Relaxed surfaces of HfZrN (Pmn21)

Miller indices refer to the conventional cell with roughly a = 3.3 Å, b = 5.4 Å, c = 5.4 Å. A slab's termination, or an adsorbate's site, needn't be the most stable one. Unless it was free, the lattice is the bulk crystal's, which may come from another functional.

A (012) slab (6 Hf, 6 N and 6 Zr atoms), relaxed in r2SCAN with the first 6 atoms held:
18
Lattice="3.2639 0 0 0 12.1759 0 0 0 21.5342" pbc="T T F"
Hf 1.632 7.804 9.873
Hf 0 2.378 10.19
N 0 6.426 10.505
Zr 0 10.397 10.817
Zr 1.632 4.968 11.133
N 1.632 2.748 11.661
Hf 1.632 3.088 7.759
Hf 0 9.56 7.948
N 0 1.665 8.008
Zr 0 5.783 8.348
Zr 1.632 0.116 8.562
N 1.632 10.005 9.217
Hf 1.632 0.56 12.362
Hf 0 7.091 12.771
N 0 11.351 12.983
Zr 0 3.244 13.057
Zr 1.632 9.855 13.355
N 1.632 7.843 13.721

A (012) slab (6 Hf, 6 N and 6 Zr atoms), relaxed in r2SCAN with the first 10 atoms held:
18
Lattice="3.2639 0 0 0 12.1759 0 0 0 21.5342" pbc="T T F"
Hf 1.632 3.088 6.509
Hf 0 9.56 6.698
N 0 1.665 6.758
Zr 0 5.783 7.098
Zr 1.632 0.116 7.312
N 1.632 10.005 7.967
Hf 1.632 7.804 8.623
Hf 0 2.378 8.94
N 0 6.426 9.255
Zr 0 10.397 9.567
Zr 1.632 4.878 9.574
N 1.632 2.749 10.436
Hf 1.632 0.531 11.139
Hf 0 6.905 11.473
Zr 0 3.317 11.745
N 0 11.299 11.73
Zr 1.632 9.753 12.046
N 1.632 7.723 12.361

A (012) slab (6 Hf, 6 N and 6 Zr atoms), relaxed in r2SCAN with the first 9 atoms held:
18
Lattice="3.2639 0 0 0 12.1759 0 0 0 21.5342" pbc="T T F"
N 1.632 7.843 6.563
Zr 1.632 9.855 6.929
Zr 0 3.244 7.227
N 0 11.351 7.301
Hf 0 7.091 7.513
Hf 1.632 0.56 7.922
N 1.632 2.748 8.623
Zr 1.632 4.968 9.151
Zr 0 10.397 9.467
N 0 6.412 9.644
Hf 0 2.248 10.004
Hf 1.632 7.862 10.229
N 1.632 9.987 11.041
Zr 1.632 0.085 11.724
Zr 0 5.878 11.834
N 0 1.687 12.23
Hf 0 9.495 12.298
Hf 1.632 3.11 12.41

A (012) slab with H added as an adsorbate (1 H, 12 Hf, 12 N and 12 Zr atoms), relaxed in r2SCAN with the first 18 atoms held:
37
Lattice="6.5277 0 0 0 12.1759 0 0 0 21.5342" pbc="T T F"
N 1.632 7.843 6.563
N 4.896 7.843 6.563
Zr 1.632 9.855 6.929
Zr 4.896 9.855 6.929
Zr 0 3.244 7.227
Zr 3.264 3.244 7.227
N 0 11.351 7.301
N 3.264 11.351 7.301
Hf 0 7.091 7.513
Hf 3.264 7.091 7.513
Hf 1.632 0.56 7.922
Hf 4.896 0.56 7.922
N 1.632 2.748 8.623
N 4.896 2.748 8.623
Zr 1.632 4.968 9.151
Zr 4.896 4.968 9.151
Zr 0 10.397 9.467
Zr 3.264 10.397 9.467
N 3.264 6.411 9.647
N 0 6.415 9.661
Hf 0 2.246 10.005
Hf 3.264 2.248 10.001
Hf 1.629 7.867 10.223
Hf 4.899 7.867 10.223
N 1.632 9.99 11.047
N 4.896 9.99 11.047
Zr 1.63 0.093 11.723
Zr 4.897 0.093 11.724
Zr 0 5.831 11.829
Zr 3.263 5.865 11.821
N 0 1.668 12.22
N 3.263 1.687 12.216
Hf 0 9.471 12.291
Hf 3.264 9.484 12.293
Hf 1.63 3.116 12.415
Hf 4.897 3.117 12.415
H 0.001 4.201 13.17

A (012) slab with H added as an adsorbate (1 H, 12 Hf, 12 N and 12 Zr atoms), relaxed in r2SCAN with the first 18 atoms held:
37
Lattice="6.5277 0 0 0 12.1759 0 0 0 21.5342" pbc="T T F"
N 1.632 7.843 6.563
N 4.896 7.843 6.563
Zr 1.632 9.855 6.929
Zr 4.896 9.855 6.929
Zr 0 3.244 7.227
Zr 3.264 3.244 7.227
N 0 11.351 7.301
N 3.264 11.351 7.301
Hf 0 7.091 7.513
Hf 3.264 7.091 7.513
Hf 1.632 0.56 7.922
Hf 4.896 0.56 7.922
N 1.632 2.748 8.623
N 4.896 2.748 8.623
Zr 1.632 4.968 9.151
Zr 4.896 4.968 9.151
Zr 0 10.397 9.467
Zr 3.264 10.397 9.467
N 0.005 6.406 9.653
N 3.259 6.406 9.653
Hf 0 2.25 10.008
Hf 3.264 2.25 10.008
Hf 1.632 7.876 10.202
Hf 4.896 7.859 10.217
N 1.632 9.979 11.041
N 4.896 9.976 11.039
Zr 1.632 0.064 11.724
Zr 4.896 0.079 11.729
Zr 3.289 5.849 11.832
Zr 6.502 5.849 11.832
N 3.273 1.674 12.238
N 6.518 1.674 12.238
Hf 3.267 9.474 12.289
Hf 6.524 9.474 12.289
Hf 1.632 3.073 12.427
Hf 4.896 3.124 12.406
H 4.896 5.084 13.008
